Relaxed surfaces of Sc5N4Zr (P-3m1)

Miller indices refer to the conventional cell with roughly a = 3.2 Å, c = 15.8 Å. A slab's termination, or an adsorbate's site, needn't be the most stable one. Unless it was free, the lattice is the bulk crystal's, which may come from another functional.

A (0001) slab (4 N, 5 Sc and 1 Zr atoms), relaxed in r2SCAN+rVV10 with the first 3 atoms held:
10
Lattice="3.1764 0 0 -1.5882 2.7509 0 0 0 28.0378" pbc="T T F"
Sc 1.588 0.917 12.884
N 0 1.834 14.122
Sc 0 0 15.431
Zr 0 0 7.545
Sc 0 1.834 10.322
N 0 0 11.498
N 1.588 0.917 16.734
Sc 0 1.834 17.974
N 0 0 19.375
Sc 1.588 0.917 20.529

A (10-14) slab (20 N, 25 Sc and 5 Zr atoms), relaxed in r2SCAN+rVV10:
50
Lattice="3.1764 0 0 0 19.3042 0 0 0 24.246" pbc="T T F"
Sc 0 3.055 7.48
N 1.588 1.668 7.62
N 1.588 11.424 7.633
Sc 0 10.056 7.665
Sc 0 13.126 7.716
N 1.588 14.621 7.68
Sc 0 16.201 7.735
N 1.588 17.794 7.684
Sc 0 19.273 7.704
Zr 0 6.394 7.791
Sc 1.588 1.615 9.837
Zr 1.588 4.89 9.834
N 0 9.842 9.798
N 0 0.099 9.884
Sc 1.588 8.325 9.856
Sc 1.588 11.488 9.904
N 0 13.037 9.861
Sc 1.588 14.637 9.924
N 0 16.214 9.896
Sc 1.588 17.769 9.92
Sc 0 0.033 12.12
Zr 0 3.38 12.123
Sc 0 6.727 12.126
N 1.588 8.229 12.065
Sc 0 9.872 12.099
N 1.588 11.437 12.1
Sc 0 13.032 12.123
N 1.588 14.628 12.146
Sc 0 16.193 12.147
N 1.588 17.835 12.181
Sc 1.588 8.295 14.326
Sc 1.588 11.427 14.322
Sc 1.588 14.577 14.342
Zr 1.588 1.87 14.412
Sc 1.588 5.145 14.409
N 0 6.661 14.362
N 0 9.85 14.35
N 0 13.027 14.384
N 0 16.222 14.448
Sc 1.588 17.74 14.39
Zr 0 0.367 16.455
Sc 0 6.791 16.542
Sc 0 9.863 16.511
Sc 0 12.938 16.53
N 1.588 5.092 16.626
N 1.588 8.27 16.562
N 1.588 11.443 16.566
N 1.588 14.641 16.613
Sc 0 16.009 16.581
Sc 0 3.705 16.766

A (10-13) slab (40 N, 50 Sc and 10 Zr atoms), relaxed in r2SCAN+rVV10:
100
Lattice="3.1764 0 0 0 35.7594 0 0 0 27.2016" pbc="T T F"
Sc 0 3.525 7.812
Sc 1.588 21.463 7.9
Zr 0 6.763 8.039
N 1.588 2.168 8.11
N 0 20.152 8.212
Sc 0 0.493 8.391
Sc 1.588 18.484 8.528
N 1.588 34.787 8.562
N 0 17.035 8.678
Sc 0 33.214 8.817
Sc 1.588 15.461 8.901
N 0 13.917 9.021
N 1.588 31.651 8.974
Sc 1.588 12.426 9.205
Sc 0 30.174 9.21
N 0 10.785 9.309
Sc 1.588 9.398 9.388
N 1.588 28.492 9.357
Sc 0 27.131 9.548
Zr 0 23.624 10.01
Zr 1.588 5.532 10.095
Sc 1.588 2.375 10.324
N 0 0.896 10.539
Sc 0 20.394 10.454
N 1.588 18.876 10.677
Sc 1.588 35.042 10.78
Sc 0 17.261 10.898
N 0 33.511 10.961
N 1.588 15.719 11.055
Sc 0 14.156 11.247
Sc 1.588 31.96 11.2
N 1.588 12.564 11.359
N 0 30.379 11.352
Sc 0 11.027 11.538
N 1.588 9.356 11.62
Sc 1.588 28.857 11.596
N 0 27.224 11.722
Sc 0 7.905 11.825
Sc 1.588 25.754 11.97
Zr 1.588 22.457 12.354
Zr 0 4.373 12.473
Sc 0 1.106 12.76
Sc 1.588 19.05 12.897
N 1.588 35.404 13.016
N 0 17.576 13.152
Sc 0 33.787 13.202
Sc 1.588 15.939 13.291
N 1.588 32.252 13.41
N 0 14.392 13.46
Sc 1.588 12.801 13.601
Sc 0 30.681 13.601
N 0 11.209 13.741
N 1.588 29.109 13.792
Sc 1.588 9.663 13.91
N 0 8.025 14.05
Sc 0 27.574 13.999
N 1.588 25.957 14.186
Sc 1.588 6.552 14.305
Sc 0 24.496 14.441
Zr 0 21.229 14.729
Zr 1.588 3.144 14.848
Sc 1.588 35.608 15.232
Sc 0 17.696 15.376
N 0 34.137 15.479
N 1.588 16.245 15.582
Sc 1.588 32.505 15.605
Sc 0 14.575 15.664
N 1.588 13.038 15.842
N 0 30.982 15.85
Sc 0 11.446 15.955
Sc 1.588 29.401 16.002
N 1.588 9.883 16.147
N 0 27.85 16.241
Sc 0 8.341 16.304
Sc 1.588 26.32 16.422
N 1.588 6.726 16.525
Sc 0 5.207 16.748
N 0 24.706 16.662
Sc 1.588 23.226 16.878
Zr 1.588 20.07 17.107
Zr 0 1.978 17.192
Sc 0 34.23 17.654
Sc 1.588 16.204 17.814
N 1.588 32.869 17.845
N 0 14.817 17.893
Sc 1.588 13.176 17.997
Sc 0 31.188 17.992
N 0 11.684 18.181
N 1.588 29.71 18.228
Sc 1.588 10.14 18.301
Sc 0 28.148 18.385
N 0 8.567 18.523
N 1.588 26.574 18.64
Sc 1.588 7.118 18.673
Sc 0 25.108 18.81
N 0 5.45 18.989
N 1.588 23.434 19.091
Zr 0 18.839 19.162
Sc 1.588 4.138 19.301
Sc 0 22.077 19.389

A (10-12) slab (16 N, 20 Sc and 4 Zr atoms), relaxed in r2SCAN+rVV10:
40
Lattice="3.1764 0 0 0 16.7883 0 0 0 26.38" pbc="T T F"
Sc 0 4.042 7.566
N 1.588 2.787 8.052
Sc 0 1.192 8.602
N 1.588 16.564 8.962
Sc 0 15.045 9.411
Zr 1.588 6.393 9.451
N 1.588 13.532 9.771
Sc 1.588 3.368 10.239
Sc 0 12.085 10.183
N 1.588 10.483 10.558
N 0 1.898 10.672
Sc 0 9.12 10.852
Sc 1.588 0.341 11.117
N 0 15.63 11.503
Zr 0 5.666 11.873
Sc 1.588 14.115 11.923
N 0 12.572 12.291
Sc 1.588 11.081 12.706
Sc 0 2.4 12.846
N 0 9.471 13.077
N 1.588 1.006 13.303
Sc 1.588 8.078 13.534
Sc 0 16.185 13.674
N 1.588 14.695 14.089
Zr 1.588 4.812 14.507
Sc 0 13.151 14.457
N 1.588 11.636 14.877
Sc 0 10.137 15.263
Sc 1.588 1.358 15.528
N 1.588 8.58 15.708
N 0 16.783 15.823
Sc 0 7.11 16.141
Sc 1.588 15.181 16.197
N 0 13.734 16.609
Zr 0 4.085 16.929
Sc 1.588 12.221 16.969
N 0 10.702 17.418
Sc 1.588 9.285 17.778
N 0 7.691 18.328
Sc 1.588 6.436 18.814
